Relaxed structures: P63/mmc InGaO3(0001) on Pnma GeS(100)

8 cells of InGaO3(0001) on 5 of GeS(100), with [01-10] along [011]; the film is strained by +5.0% and −1.0% in the plane and −1.7% along its normal. The learned potential PET-MAD placed the film on the substrate, for up to three pairs of terminations. DFT then relaxed up to 6 Å on each side of the interface, with the rest of the substrate held and the rest of the film rigid, and the same atoms of each slab alone.

The interface (24 Ga, 50 Ge, 24 In, 72 O and 50 S atoms), relaxed in r2SCAN+rVV10:
220
Lattice="3.6021 4.4093 0 -10.8062 8.8186 0 0 0 60.48" pbc="T T F"
Ge -0.901 2.646 7.932
Ge -8.105 7.055 7.932
Ge -4.503 7.055 7.932
Ge -0.901 7.055 7.932
Ge -8.105 11.464 7.932
S -2.699 4.247 8.242
S 0.903 4.247 8.242
S -9.903 8.656 8.242
S -6.301 8.656 8.242
S -2.699 8.656 8.242
S -0.897 2.056 10.274
S -4.499 6.465 10.274
S -0.897 6.465 10.274
S -8.101 10.875 10.274
S -4.499 10.875 10.274
Ge -2.698 4.867 10.575
Ge 0.904 4.867 10.575
Ge -9.902 9.276 10.575
Ge -6.3 9.276 10.575
Ge -2.698 9.276 10.575
Ge -4.503 3.83 13.297
Ge -0.9 3.83 13.297
Ge 2.702 3.83 13.297
Ge -8.105 8.239 13.297
Ge -4.503 8.239 13.297
S -2.702 2.235 13.592
S 0.901 2.235 13.592
S -6.304 6.644 13.592
S -2.702 6.644 13.592
S -6.304 11.054 13.592
S -4.503 4.44 15.662
S -0.9 4.44 15.662
S 2.702 4.44 15.662
S -8.105 8.849 15.662
S -4.503 8.849 15.662
Ge 0.9 1.626 15.957
Ge -6.304 6.035 15.957
Ge -2.702 6.035 15.957
Ge 0.9 6.035 15.957
Ge -6.304 10.444 15.957
Ge -0.9 2.784 18.556
Ge -8.105 7.193 18.556
Ge -4.503 7.193 18.556
Ge -0.901 7.193 18.556
Ge -8.105 11.602 18.556
S -2.702 4.379 18.851
S 0.901 4.379 18.851
S -9.906 8.788 18.851
S -6.304 8.788 18.851
S -2.702 8.788 18.851
S -0.9 2.174 20.921
S -4.503 6.584 20.921
S -0.9 6.584 20.921
S -8.105 10.993 20.921
S -4.503 10.993 20.921
Ge -2.702 4.988 21.216
Ge 0.9 4.988 21.216
Ge -9.906 9.398 21.216
Ge -6.304 9.398 21.216
Ge -2.702 9.398 21.216
Ge -4.503 3.83 23.815
Ge -0.9 3.83 23.815
Ge 2.702 3.83 23.815
Ge -8.105 8.239 23.815
Ge -4.503 8.239 23.815
S -2.702 2.235 24.111
S 0.901 2.235 24.111
S -6.304 6.644 24.111
S -2.702 6.644 24.111
S -6.304 11.054 24.111
S -4.503 4.44 26.18
S -0.9 4.44 26.18
S 2.702 4.44 26.18
S -8.105 8.849 26.18
S -4.503 8.849 26.18
Ge 0.9 1.626 26.476
Ge -6.304 6.035 26.476
Ge -2.702 6.035 26.476
Ge 0.9 6.035 26.476
Ge -6.304 10.444 26.476
Ge -7.998 11.691 29.027
Ge -0.816 2.693 29.201
S 0.888 4.442 29.185
Ge -1.006 7.003 29.345
S -9.776 8.851 29.42
S -2.783 4.18 29.51
Ge -4.77 7.109 29.578
Ge -8.194 7.176 29.676
S -2.903 8.581 29.949
S -6.396 8.633 30.46
S -7.988 11.338 31.325
S -0.771 2.261 31.601
Ge 1.107 4.689 31.631
S -0.904 6.264 31.602
S -4.5 6.156 31.755
Ge -2.637 4.552 31.861
Ge -9.602 9.786 31.992
Ge -2.786 9.373 32.131
S -4.552 10.902 32.174
Ge -6.201 9.315 32.797
O -5.264 8.206 33.778
O 1.685 2.102 33.857
O 0.204 4.724 33.879
O -2.67 6.407 34.192
Ga -3.501 8.011 34.153
Ga -1.027 5.86 34.411
Ga -7.821 9.9 34.683
Ga 0.704 3.253 34.811
O -0.736 2.767 35.936
O -3.536 8.318 36.02
O -6.514 10.451 36
O -9.109 9.343 36.054
O 1.853 3.818 36.234
O -0.773 6.056 36.233
O -6.732 7.154 36.162
O -4.009 4.895 36.257
In -0.452 0.92 37.011
In -5.952 5.378 37.114
In -2.864 6.435 37.106
In -8.602 7.487 37.094
In -5.535 8.613 37.081
In -3.352 3.199 37.314
In -0.043 4.247 37.423
In -8.159 10.836 37.445
O -4.358 10.076 38.143
O 0.68 2.353 38.238
O -1.985 4.582 38.206
O 1.218 5.817 38.163
O -4.726 6.852 38.188
O -1.688 7.881 38.209
O -7.416 9.006 38.238
O -6.902 12.4 38.16
O -0.578 0.867 40.131
Ga 0.645 2.366 40.13
O -3.28 3.072 40.131
O -0.128 4.174 40.131
Ga -2.056 4.57 40.13
O -5.981 5.277 40.131
Ga 1.095 5.673 40.13
O -2.83 6.379 40.131
Ga -4.758 6.775 40.13
O -8.683 7.481 40.131
Ga -1.606 7.877 40.13
O -5.531 8.584 40.131
Ga -7.459 8.979 40.13
Ga -4.308 10.082 40.13
O -8.233 10.788 40.131
Ga -7.009 12.287 40.13
O 0.676 2.402 42.067
O -2.025 4.607 42.067
O 1.126 5.709 42.067
O -4.727 6.811 42.067
O -1.575 7.914 42.067
O -7.428 9.016 42.067
O -4.277 10.118 42.067
O -6.978 12.323 42.067
In -0.534 0.92 43.084
In -3.236 3.125 43.084
In -0.084 4.227 43.084
In -5.937 5.329 43.084
In -2.785 6.432 43.084
In -8.639 7.534 43.084
In -5.487 8.636 43.084
In -8.189 10.841 43.084
O -1.294 2.746 44.103
O 1.858 3.848 44.103
O -3.995 4.951 44.103
O -0.843 6.053 44.103
O -6.697 7.155 44.103
O -3.545 8.258 44.103
O -9.398 9.36 44.103
O -6.247 10.462 44.103
O -0.492 0.972 46.038
Ga -1.266 2.782 46.039
O -3.194 3.177 46.038
Ga 1.886 3.884 46.039
O -0.042 4.279 46.038
Ga -3.967 4.987 46.039
O -5.895 5.382 46.038
Ga -0.816 6.089 46.039
O -2.744 6.484 46.038
Ga -6.669 7.191 46.039
O -8.597 7.586 46.038
Ga -3.517 8.294 46.039
O -5.445 8.689 46.038
Ga -9.37 9.396 46.039
Ga -6.219 10.498 46.039
O -8.147 10.893 46.038
O -1.317 2.717 47.944
O -4.019 4.922 47.944
O -6.721 7.127 47.944
O -9.422 9.332 47.944
O 1.869 3.861 48.002
O -0.833 6.065 48.002
O -3.534 8.27 48.002
O -6.236 10.475 48.002
In -0.514 0.945 48.915
In -3.216 3.15 48.915
In -5.917 5.354 48.915
In -8.619 7.559 48.915
In -0.121 4.181 49.055
In -2.823 6.386 49.055
In -5.524 8.591 49.055
In -8.226 10.795 49.055
O 0.645 2.365 49.978
O -2.056 4.57 49.978
O -4.758 6.774 49.978
O -7.459 8.979 49.978
O 1.134 5.717 50.087
O -1.568 7.922 50.087
O -4.269 10.127 50.087
O -6.971 12.331 50.087
Ga 1.301 5.921 51.884
Ga -1.401 8.126 51.884
Ga -4.102 10.331 51.884
Ga -6.804 12.535 51.884
O 2.682 4.856 52.5
O -0.02 7.061 52.5
O -2.721 9.266 52.5
O -5.423 11.47 52.5

The strained slab of P63/mmc InGaO3(0001) alone (24 Ga, 24 In and 72 O atoms), relaxed in r2SCAN+rVV10:
120
Lattice="3.6021 4.4093 0 -10.8062 8.8186 0 0 0 32" pbc="T T F"
O 0.292 4.684 6.612
O -2.41 6.888 6.612
O -5.111 9.093 6.612
O -7.813 11.298 6.612
Ga 1.671 3.616 7.222
Ga -1.031 5.821 7.222
Ga -3.732 8.025 7.222
Ga -6.434 10.23 7.222
O 1.861 3.85 9.006
O -0.84 6.055 9.005
O -3.542 8.26 9.006
O -6.243 10.465 9.005
O -1.249 2.799 9.097
O -3.951 5.004 9.098
O -6.652 7.208 9.097
O -9.354 9.413 9.098
In -0.484 0.98 10.027
In -3.185 3.184 10.027
In -5.887 5.389 10.027
In -8.588 7.594 10.027
In -0.093 4.215 10.177
In -2.794 6.42 10.177
In -5.496 8.624 10.177
In -8.197 10.829 10.177
O 0.709 2.441 11.14
O -1.992 4.645 11.14
O 1.131 5.712 11.081
O -4.694 6.85 11.14
O -1.571 7.917 11.081
O -7.395 9.055 11.141
O -4.272 10.121 11.081
O -6.974 12.326 11.081
O -0.568 0.878 13.043
Ga 0.656 2.377 13.043
O -3.269 3.083 13.043
O -0.118 4.185 13.043
Ga -2.046 4.581 13.043
O -5.971 5.288 13.043
Ga 1.106 5.684 13.043
O -2.819 6.39 13.043
Ga -4.747 6.786 13.043
O -8.672 7.492 13.043
Ga -1.596 7.888 13.043
O -5.521 8.595 13.043
Ga -7.449 8.991 13.043
Ga -4.297 10.093 13.043
O -8.222 10.799 13.043
Ga -6.999 12.297 13.043
O 0.687 2.413 14.979
O -2.015 4.618 14.979
O 1.137 5.72 14.979
O -4.716 6.822 14.979
O -1.565 7.925 14.979
O -7.418 9.027 14.979
O -4.266 10.129 14.979
O -6.968 12.334 14.979
In -0.524 0.931 15.997
In -3.225 3.136 15.997
In -0.073 4.238 15.997
In -5.927 5.34 15.997
In -2.775 6.443 15.997
In -8.628 7.545 15.997
In -5.476 8.647 15.997
In -8.178 10.852 15.997
O -1.283 2.757 17.016
O 1.868 3.859 17.016
O -3.985 4.962 17.016
O -0.833 6.064 17.016
O -6.686 7.166 17.016
O -3.535 8.269 17.016
O -9.388 9.371 17.016
O -6.236 10.473 17.016
O -0.482 0.983 18.951
Ga -1.255 2.793 18.952
O -3.183 3.188 18.951
Ga 1.896 3.895 18.952
O -0.031 4.29 18.951
Ga -3.957 4.998 18.952
O -5.885 5.393 18.951
Ga -0.805 6.1 18.952
O -2.733 6.495 18.951
Ga -6.659 7.202 18.952
O -8.586 7.597 18.951
Ga -3.507 8.305 18.952
O -5.435 8.7 18.951
Ga -9.36 9.407 18.952
Ga -6.208 10.509 18.952
O -8.136 10.904 18.951
O -1.307 2.728 20.857
O 1.88 3.872 20.915
O -4.009 4.933 20.857
O -0.822 6.076 20.915
O -6.71 7.138 20.857
O -3.524 8.281 20.915
O -9.412 9.342 20.857
O -6.225 10.486 20.915
In -0.504 0.956 21.827
In -3.205 3.161 21.827
In -5.907 5.365 21.827
In -8.608 7.57 21.827
In -0.111 4.192 21.968
In -2.812 6.397 21.968
In -5.514 8.601 21.968
In -8.215 10.806 21.968
O 0.656 2.376 22.891
O -2.046 4.581 22.891
O -4.747 6.785 22.891
O -7.449 8.99 22.891
O 1.144 5.728 23
O -1.557 7.933 23
O -4.259 10.138 23
O -6.96 12.342 23
Ga 1.311 5.932 24.797
Ga -1.39 8.137 24.797
Ga -4.092 10.342 24.797
Ga -6.793 12.546 24.797
O 2.692 4.867 25.413
O -0.009 7.072 25.413
O -2.711 9.277 25.413
O -5.412 11.481 25.413
